Relaxed structures: WSe2 on BiOBr

In the stack, the two sheets are strained by up to about 3% to share a cell.

The stack (Bi22Br22O22Se36W18), relaxed in r2SCAN+rVV10:
120
Lattice="8.7299 0 0 -3.617 19.3244 0 0 0 26.5541" pbc="T T F"
Br 4.364 -0.001 7.011
Br 0.86 1.757 7.011
Br 6.087 3.513 7.012
Br 2.584 5.271 7.01
Br -0.92 7.027 7.01
Br 4.306 8.783 7.012
Br 0.806 10.541 7.012
Br 6.031 12.297 7.01
Br 2.528 14.054 7.01
Br -0.974 15.811 7.012
Br 4.252 17.567 7.011
Bi 6.979 0.878 8.601
Bi 3.475 2.635 8.601
Bi -0.029 4.392 8.602
Bi 5.199 6.148 8.602
Bi 1.695 7.904 8.601
Bi -1.809 9.663 8.601
Bi 3.417 11.419 8.602
Bi -0.086 13.174 8.602
Bi 5.14 14.932 8.601
Bi 1.636 16.689 8.602
Bi -1.866 18.445 8.602
O 8.729 0 9.849
O 2.614 0.88 9.85
O 5.226 1.756 9.849
O 7.838 2.635 9.849
O 1.723 3.513 9.849
O 6.948 5.271 9.849
O 3.446 7.027 9.849
O -0.058 8.783 9.85
O 5.169 10.54 9.849
O 1.666 12.298 9.849
O 3.391 15.81 9.849
O -0.114 17.567 9.848
O 4.335 4.391 9.851
O 0.832 6.15 9.852
O 6.059 7.906 9.852
O 2.556 9.662 9.853
O -0.946 11.418 9.852
O 4.28 13.175 9.852
O -1.836 14.054 9.85
O 0.775 14.932 9.852
O -2.727 16.687 9.85
O 2.501 18.445 9.85
Bi 4.362 0.003 11.097
Bi 0.861 1.758 11.1
Bi 6.09 3.511 11.1
Bi 2.588 5.269 11.098
Bi -0.917 7.029 11.097
Bi 4.307 8.785 11.098
Bi 0.803 10.54 11.101
Bi 6.03 12.297 11.102
Bi 2.527 14.054 11.1
Bi -0.977 15.808 11.097
Bi 4.249 17.567 11.096
Br 6.976 0.889 12.683
Br 3.472 2.63 12.689
Br -0.036 4.381 12.678
Br 5.184 6.147 12.677
Br 1.687 7.91 12.689
Br -1.803 9.664 12.694
Br 3.423 11.421 12.691
Br -0.087 13.177 12.695
Br 5.146 14.927 12.69
Br 1.65 16.684 12.672
Br -1.861 18.454 12.667
Se 4.058 0.88 16.206
Se 0.946 1.958 16.202
Se 6.565 3.035 16.203
Se 3.455 4.114 16.212
Se 0.347 5.189 16.223
Se 5.971 6.256 16.226
Se 2.858 7.324 16.217
Se -0.26 8.398 16.21
Se 5.355 9.472 16.21
Se 2.245 10.544 16.21
Se -0.863 11.619 16.208
Se 4.759 12.696 16.207
Se 1.649 13.771 16.207
Se -1.464 14.846 16.209
Se 4.151 15.922 16.215
Se 1.039 16.993 16.227
Se -2.069 18.059 16.229
Se 3.553 19.128 16.218
W 0.308 0.172 17.888
W 5.928 1.245 17.88
W 2.817 2.318 17.878
W -0.294 3.392 17.88
W 5.325 4.464 17.886
W 2.216 5.54 17.892
W -0.894 6.616 17.895
W 4.723 7.686 17.891
W 1.61 8.758 17.885
W -1.502 9.832 17.882
W 4.117 10.907 17.881
W 1.007 11.981 17.881
W -2.102 13.055 17.881
W 3.517 14.128 17.883
W 0.404 15.199 17.887
W -2.708 16.271 17.891
W 2.912 17.347 17.894
W -0.199 18.424 17.894
Se 4.059 0.891 19.557
Se 0.949 1.962 19.554
Se 6.567 3.031 19.555
Se 3.455 4.102 19.558
Se 0.344 5.176 19.562
Se 5.963 6.252 19.563
Se 2.852 7.329 19.562
Se -0.258 8.405 19.56
Se 5.36 9.477 19.557
Se 2.248 10.548 19.555
Se -0.862 11.621 19.555
Se 4.758 12.694 19.555
Se 1.647 13.766 19.556
Se -1.464 14.839 19.559
Se 4.153 15.912 19.563
Se 1.041 16.987 19.565
Se -2.07 18.062 19.564
Se 3.55 19.139 19.56
